Relaxed surfaces of VNiSi (Pnma)

Miller indices refer to the conventional cell with roughly a = 6.0 Å, b = 3.6 Å, c = 6.8 Å. A slab's termination, or an adsorbate's site, needn't be the most stable one. Unless it was free, the lattice is the bulk crystal's, which may come from another functional.

A (210) slab (20 Ni, 20 Si and 20 V atoms), relaxed in r2SCAN:
60
Lattice="6.8406 0 0 0 9.3415 0 0 0 25.0114" pbc="T T F"
Si 4.263 0.321 7.228
Si 5.998 4.992 7.228
V 5.548 2.523 7.618
V 4.713 7.194 7.618
Ni 3.866 4.511 7.882
Ni 6.395 9.182 7.882
Ni 3.029 2.065 8.063
Ni 0.392 6.736 8.063
Si 0.861 1.6 8.42
V 1.202 4.101 8.437
Si 2.559 6.271 8.42
V 2.219 8.772 8.437
Si 4.252 3.119 9.61
Si 6.009 7.79 9.61
V 4.627 0.613 9.764
V 5.634 5.284 9.764
Ni 6.44 2.617 10.129
Ni 3.821 7.287 10.129
Ni 0.426 0.184 10.305
Ni 2.995 4.855 10.306
V 2.186 2.16 10.635
V 1.234 6.831 10.635
Si 0.847 4.361 10.882
Si 2.574 9.031 10.882
Si 5.986 1.223 11.87
Si 4.275 5.894 11.87
V 4.623 3.407 12.05
V 5.638 8.077 12.049
Ni 3.831 0.783 12.414
Ni 6.43 5.453 12.414
Ni 0.411 2.945 12.597
Ni 3.01 7.616 12.597
V 1.203 0.322 12.962
V 2.218 4.992 12.962
Si 2.566 2.505 13.141
Si 0.855 7.176 13.141
Si 5.994 4.038 14.129
Si 4.267 8.709 14.129
V 5.606 1.568 14.376
V 4.655 6.238 14.376
Ni 3.846 3.544 14.706
Ni 6.415 8.214 14.706
Ni 3.019 1.111 14.882
Ni 0.401 5.782 14.883
V 1.207 3.115 15.248
V 2.214 7.786 15.247
Si 0.832 0.609 15.401
Si 2.589 5.279 15.401
Si 4.281 2.128 16.592
V 5.639 4.297 16.575
Si 5.979 6.798 16.592
V 4.622 8.968 16.575
Ni 6.449 1.663 16.948
Ni 3.812 6.334 16.949
Ni 2.975 3.888 17.129
Ni 0.446 8.558 17.129
V 2.127 1.205 17.393
V 1.292 5.876 17.394
Si 0.843 3.407 17.783
Si 2.578 8.078 17.783

A (112) slab (20 Ni, 20 Si and 20 V atoms), relaxed in r2SCAN:
60
Lattice="6.9307 0 0 -3.1573 9.2119 0 0 0 24.9836" pbc="T T F"
Si -0.582 6.898 7.304
Si 2.051 4.648 7.368
Ni 0.775 8.691 7.436
V 4.022 6.245 7.847
Ni 1.456 2.594 7.945
V 5.83 1.629 7.968
Ni 3.971 3.612 7.996
Si 3.344 1.457 8.182
V -0.408 4.489 8.18
Si 2.823 8.364 8.267
V -1.725 8.925 8.313
Ni 1.417 6.512 8.462
Ni -0.912 6.72 9.61
Si 4.631 4.897 9.747
Si 0.21 2.649 9.762
V 2.188 4.291 9.927
V 0.908 8.834 9.958
Ni 6.626 0.461 10.161
Ni 2.135 1.525 10.196
V 4.67 2.389 10.278
V 3.413 6.99 10.401
Si 1 6.335 10.71
Si -1.522 8.584 10.766
Ni -0.382 4.52 10.874
Si 2.758 2.89 11.923
Ni 4.131 4.69 11.896
Si 5.288 0.587 11.974
V 0.338 2.206 12.233
V -0.988 6.701 12.35
Ni 1.623 7.658 12.432
V 2.875 0.445 12.634
Ni -2.894 8.7 12.551
V 1.55 4.94 12.75
Si 3.53 6.559 13.01
Ni 4.687 2.456 13.087
Si -0.871 4.255 13.06
Ni 2.269 2.626 14.109
Si 0.252 7.774 14.217
Si 0.887 0.811 14.273
V 5.405 0.156 14.582
V 4.148 4.757 14.706
Ni -0.248 5.621 14.787
Ni 2.192 6.684 14.822
V -2.178 7.524 15.025
V -0.301 2.855 15.056
Si 4.187 2.249 15.236
Si 1.677 4.497 15.221
Ni 2.799 0.426 15.373
Ni 0.47 0.634 16.522
V 0.455 7.432 16.671
Si 2.837 7.994 16.716
V 2.295 2.656 16.803
Si -1.457 5.689 16.801
Ni 4.847 3.534 16.987
Ni 0.431 4.552 17.038
V 2.988 5.517 17.016
V 4.796 0.901 17.137
Ni -2.045 7.667 17.547
Si -0.164 2.498 17.615
Si 2.469 0.247 17.679

A (101) slab (12 Ni, 12 Si and 12 V atoms), relaxed in r2SCAN:
36
Lattice="3.6161 0 0 0 9.0417 0 0 0 26.7145" pbc="T T F"
Si 0.904 0.374 7.231
V 2.712 2.149 7.473
V 0.904 6.894 7.68
Ni 2.712 4.928 8.095
Si 0.904 3.703 8.196
Ni 2.712 8.836 8.486
Ni 0.904 1.56 9.276
Si 2.712 6.732 9.395
Ni 0.904 5.41 9.842
V 2.712 3.415 10.192
V 0.904 8.13 10.431
Si 2.712 0.919 10.478
Si 0.904 4.252 11.765
V 2.712 6.097 11.81
V 0.904 1.769 12.022
Ni 2.712 8.793 12.429
Si 0.904 7.502 12.868
Ni 2.712 3.639 12.971
Ni 0.904 5.403 13.743
Si 2.712 1.54 13.846
Ni 0.904 0.248 14.285
V 2.712 7.272 14.692
V 0.904 2.945 14.904
Si 2.712 4.789 14.949
Si 0.904 8.123 16.236
V 2.712 0.912 16.283
V 0.904 5.626 16.523
Ni 2.712 3.631 16.872
Si 0.904 2.309 17.32
Ni 2.712 7.482 17.438
Ni 0.904 0.206 18.228
Si 2.712 5.339 18.519
Ni 0.904 4.113 18.62
V 2.712 2.148 19.034
V 0.904 6.893 19.242
Si 2.712 8.668 19.484

A (001) slab (8 Ni, 8 Si and 8 V atoms), relaxed in r2SCAN:
24
Lattice="3.6161 0 0 0 5.9126 0 0 0 27.2214" pbc="T T F"
V 0.904 3.115 7.412
Si 2.712 1.317 7.49
Ni 2.712 5.084 8.159
Ni 0.904 0.881 8.846
Si 0.904 4.593 9.378
V 2.712 2.78 9.611
V 2.712 5.763 10.737
Si 0.904 1.584 11.008
Ni 0.904 3.811 11.501
Ni 2.712 2.088 12.297
Si 2.712 4.315 12.777
V 0.904 0.148 13.081
V 0.904 3.104 14.14
Si 2.712 1.359 14.444
Ni 2.712 5.044 14.924
Ni 0.904 0.854 15.72
Si 0.904 4.54 16.214
V 2.712 2.807 16.484
V 2.712 5.736 17.61
Si 0.904 1.636 17.844
Ni 0.904 3.837 18.375
Ni 2.712 2.126 19.062
Si 2.712 4.273 19.731
V 0.904 0.158 19.809
